Relaxed crystal structures

La2BC (C2/m), relaxed in r2SCAN:
{"group": "C2/m", "cell": {"a": 14.154, "b": 3.806, "c": 9.616, "beta": 131.67}, "sites": [["La", "4i", 0.0479, 0, 0.3494], ["La", "4i", 0.2802, 0, 0.8669], ["B", "4i", 0.4308, 0, 0.3946], ["C", "4i", 0.3718, 0, 0.1943]]}

V2BC (Cmcm), relaxed in PBEsol:
{"group": "Cmcm", "cell": {"a": 2.966, "b": 16.497, "c": 2.925}, "sites": [["V", "4c", 0, 0.0716, 0.25], ["V", "4c", 0, 0.3092, 0.25], ["B", "4c", 0, 0.4703, 0.25], ["C", "4c", 0, 0.1892, 0.25]]}
